Relaxed crystal structures

CaGdPt2 (P4/mmm), relaxed in r2SCAN:
{"group": "P4/mmm", "cell": {"a": 3.499, "c": 7.014}, "sites": [["Ca", "1a", 0, 0, 0], ["Gd", "1b", 0, 0, 0.5], ["Pt", "2h", 0.5, 0.5, 0.2657]]}

CaThSb2 (R-3m), relaxed in r2SCAN:
{"group": "R-3m", "cell": {"a": 4.557, "c": 22.09}, "sites": [["Ca", "3a", 0, 0, 0], ["Th", "3b", 0, 0, 0.5], ["Sb", "6c", 0, 0, 0.248]]}

CaPaSb2 (R-3m), relaxed in r2SCAN:
{"group": "R-3m", "cell": {"a": 4.505, "c": 21.996}, "sites": [["Ca", "3a", 0, 0, 0], ["Pa", "3b", 0, 0, 0.5], ["Sb", "6c", 0, 0, 0.2465]]}

CaLaSb2 (R-3m), relaxed in r2SCAN:
{"group": "R-3m", "cell": {"a": 4.71, "c": 21.255}, "sites": [["Ca", "3a", 0, 0, 0], ["La", "3b", 0, 0, 0.5], ["Sb", "6c", 0, 0, 0.2505]]}

CaPaSb2 (P4/mmm), relaxed in r2SCAN:
{"group": "P4/mmm", "cell": {"a": 4.465, "c": 6.232}, "sites": [["Pa", "1a", 0, 0, 0], ["Ca", "1d", 0.5, 0.5, 0.5], ["Sb", "1c", 0.5, 0.5, 0], ["Sb", "1b", 0, 0, 0.5]]}

CaZrSb2 (R-3m), relaxed in r2SCAN:
{"group": "R-3m", "cell": {"a": 4.226, "c": 21.952}, "sites": [["Ca", "3a", 0, 0, 0], ["Zr", "3b", 0, 0, 0.5], ["Sb", "6c", 0, 0, 0.2424]]}

CaUSb2 (R-3m), relaxed in r2SCAN:
{"group": "R-3m", "cell": {"a": 4.473, "c": 22.185}, "sites": [["Ca", "3a", 0, 0, 0], ["U", "3b", 0, 0, 0.5], ["Sb", "6c", 0, 0, 0.2459]]}

CaPaBi2 (R-3m), relaxed in r2SCAN:
{"group": "R-3m", "cell": {"a": 4.588, "c": 22.357}, "sites": [["Ca", "3a", 0, 0, 0], ["Pa", "3b", 0, 0, 0.5], ["Bi", "6c", 0, 0, 0.2471]]}

CaPaSb2 (I41/amd), relaxed in r2SCAN:
{"group": "I4_1/amd", "origin": 1, "cell": {"a": 6.324, "c": 12.803}, "sites": [["Pa", "4a", 0, 0, 0], ["Ca", "4b", 0, 0, 0.5], ["Sb", "8e", 0, 0, 0.2433]]}

CaThSb2 (P4/mmm), relaxed in r2SCAN:
{"group": "P4/mmm", "cell": {"a": 4.545, "c": 6.33}, "sites": [["Th", "1a", 0, 0, 0], ["Ca", "1d", 0.5, 0.5, 0.5], ["Sb", "1c", 0.5, 0.5, 0], ["Sb", "1b", 0, 0, 0.5]]}

CaThBi2 (P4/mmm), relaxed in r2SCAN:
{"group": "P4/mmm", "cell": {"a": 4.622, "c": 6.434}, "sites": [["Th", "1a", 0, 0, 0], ["Ca", "1d", 0.5, 0.5, 0.5], ["Bi", "1c", 0.5, 0.5, 0], ["Bi", "1b", 0, 0, 0.5]]}

CaZrSb2 (Fd-3m), relaxed in r2SCAN:
{"group": "Fd-3m", "origin": 2, "cell": {"a": 12.188}, "sites": [["Ca", "16c", 0, 0, 0], ["Zr", "16d", 0.5, 0.5, 0.5], ["Sb", "32e", 0.2575, 0.2575, 0.2575]]}

CaZrSb2 (P-3m1), relaxed in r2SCAN:
{"group": "P-3m1", "cell": {"a": 4.2, "c": 7.553}, "sites": [["Zr", "1a", 0, 0, 0], ["Ca", "1b", 0, 0, 0.5], ["Sb", "2d", "1/3", "2/3", 0.2256]]}
